Relaxed structures: P6/mmm SrAg5(0001) on P63/mmc MoS2(0001)

1 cell of SrAg5(0001) on 3 of MoS2(0001), with [2-1-10] along [1-100]; the film is strained by −3.5% and −3.5% in the plane and +3.0% along its normal. The learned potential PET-MAD placed the film on the substrate, for up to three pairs of terminations. DFT then relaxed up to 6 Å on each side of the interface, with the rest of the substrate held and the rest of the film rigid, and the same atoms of each slab alone.

The interface (15 Ag, 12 Mo, 24 S and 3 Sr atoms), relaxed in r2SCAN+rVV10:
54
Lattice="0 5.4989 0 -4.7622 -2.7494 0 0 0 50.4" pbc="T T F"
S -3.176 -1.832 7.399
S -1.589 0.918 7.399
S -0.001 3.667 7.399
Mo -1.59 -0.916 8.954
Mo -3.177 1.833 8.954
Mo -0.002 1.833 8.954
S -3.177 -1.831 10.51
S -1.589 0.918 10.51
S -0.002 3.668 10.51
S -1.587 -0.916 13.56
S -3.175 1.833 13.56
S 0 1.833 13.56
Mo -3.175 -1.833 15.116
Mo -1.587 0.916 15.116
Mo 0 3.666 15.116
S -1.587 -0.916 16.671
S -3.175 1.833 16.671
S 0 1.833 16.671
S -3.175 -1.833 19.761
S -1.587 0.916 19.761
S 0 3.666 19.761
Mo -1.587 -0.916 21.317
Mo -3.175 1.833 21.317
Mo 0 1.833 21.317
S -3.175 -1.833 22.872
S -1.587 0.916 22.872
S 0 3.666 22.872
S -3.173 1.824 25.88
S -0.003 1.825 25.88
S -1.588 4.572 25.879
Mo -4.76 0.911 27.432
Mo -1.589 0.902 27.432
Mo -3.178 3.659 27.432
S -4.756 -0.927 29.022
S -3.182 1.823 29.018
S -1.589 4.578 29.021
Ag -3.171 -0.069 31.449
Ag -4.746 2.691 31.449
Sr -1.578 2.687 31.646
Ag -3.961 -1.438 33.787
Ag -1.577 -0.067 33.788
Ag -3.956 1.311 33.789
Ag -3.172 -0.081 36.116
Ag -4.743 2.697 36.116
Sr -1.576 2.683 36.157
Ag -3.955 -1.442 38.461
Ag -1.574 -0.067 38.461
Ag -3.955 1.307 38.461
Ag -3.161 -0.061 40.776
Ag -4.745 2.685 40.776
Sr -1.571 2.685 40.898
Ag -3.968 -1.436 43.104
Ag -1.582 -0.068 43.105
Ag -3.963 1.311 43.102

The strained slab of P6/mmm SrAg5(0001) alone (15 Ag and 3 Sr atoms), relaxed in r2SCAN+rVV10:
18
Lattice="0 5.4989 0 -4.7622 -2.7494 0 0 0 25.6" pbc="T T F"
Ag -3.163 -0.076 6.96
Ag -4.744 2.683 6.961
Sr -1.572 2.678 7.176
Ag -3.953 -1.446 9.326
Ag -1.572 -0.072 9.331
Ag -3.953 1.303 9.331
Ag -3.168 -0.089 11.663
Ag -4.736 2.694 11.663
Sr -1.571 2.677 11.69
Ag -3.951 -1.448 14.01
Ag -1.57 -0.073 14.01
Ag -3.951 1.302 14.01
Ag -3.157 -0.067 16.326
Ag -4.741 2.68 16.325
Sr -1.567 2.679 16.448
Ag -3.964 -1.442 18.653
Ag -1.578 -0.073 18.654
Ag -3.959 1.305 18.651

The interface (15 Ag, 12 Mo, 24 S and 3 Sr atoms), relaxed in r2SCAN+rVV10:
54
Lattice="0 5.4989 0 -4.7622 -2.7494 0 0 0 50.4" pbc="T T F"
S -3.176 -1.832 7.283
S -1.589 0.918 7.283
S -0.001 3.667 7.283
Mo -1.59 -0.916 8.838
Mo -3.177 1.833 8.838
Mo -0.002 1.833 8.838
S -3.177 -1.831 10.394
S -1.589 0.918 10.394
S -0.002 3.668 10.394
S -1.587 -0.916 13.444
S -3.175 1.833 13.444
S 0 1.833 13.444
Mo -3.175 -1.833 14.999
Mo -1.587 0.916 14.999
Mo 0 3.666 14.999
S -1.587 -0.916 16.555
S -3.175 1.833 16.555
S 0 1.833 16.555
S -3.175 -1.833 19.645
S -1.587 0.916 19.645
S 0 3.666 19.645
Mo -1.587 -0.916 21.2
Mo -3.175 1.833 21.2
Mo 0 1.833 21.2
S -3.175 -1.833 22.756
S -1.587 0.916 22.756
S 0 3.666 22.756
S -4.753 -0.913 25.791
S -1.59 -0.911 25.791
S -3.172 1.845 25.792
Mo -4.761 0.922 27.343
Mo -1.582 0.925 27.343
Mo -3.172 -1.825 27.355
S -1.575 -0.903 28.912
S -3.172 1.829 28.91
S -0.005 1.845 28.915
Ag -1.005 -0.568 31.459
Ag -3.169 1.182 31.459
Ag -0.568 2.18 31.451
Ag -1.574 0.944 33.743
Ag 0 3.671 33.743
Sr -3.169 -1.816 33.769
Ag -0.78 -0.442 36.074
Ag -3.163 0.929 36.074
Ag -0.781 2.306 36.082
Sr -3.165 -1.816 38.418
Ag -4.753 0.933 38.418
Ag -1.578 0.933 38.418
Ag -0.785 -0.444 40.764
Ag -3.165 0.934 40.765
Ag -0.785 2.305 40.764
Sr -3.168 -1.813 42.894
Ag -4.759 0.938 43.147
Ag -1.583 0.935 43.158

The strained slab of P6/mmm SrAg5(0001) alone (15 Ag and 3 Sr atoms), relaxed in r2SCAN+rVV10:
18
Lattice="0 5.4989 0 -4.7622 -2.7494 0 0 0 25.6" pbc="T T F"
Ag -0.787 -0.44 6.944
Ag -3.168 0.934 6.944
Ag -0.787 2.309 6.942
Sr -3.168 -1.815 9.07
Ag -4.761 0.922 9.26
Ag -1.573 0.946 9.26
Ag -0.784 -0.441 11.569
Ag -3.165 0.934 11.569
Ag -0.784 2.308 11.58
Sr -3.163 -1.816 13.916
Ag -4.75 0.933 13.916
Ag -1.575 0.933 13.916
Ag -0.782 -0.444 16.262
Ag -3.162 0.934 16.263
Ag -0.782 2.305 16.261
Sr -3.166 -1.813 18.392
Ag -4.756 0.938 18.644
Ag -1.58 0.935 18.655
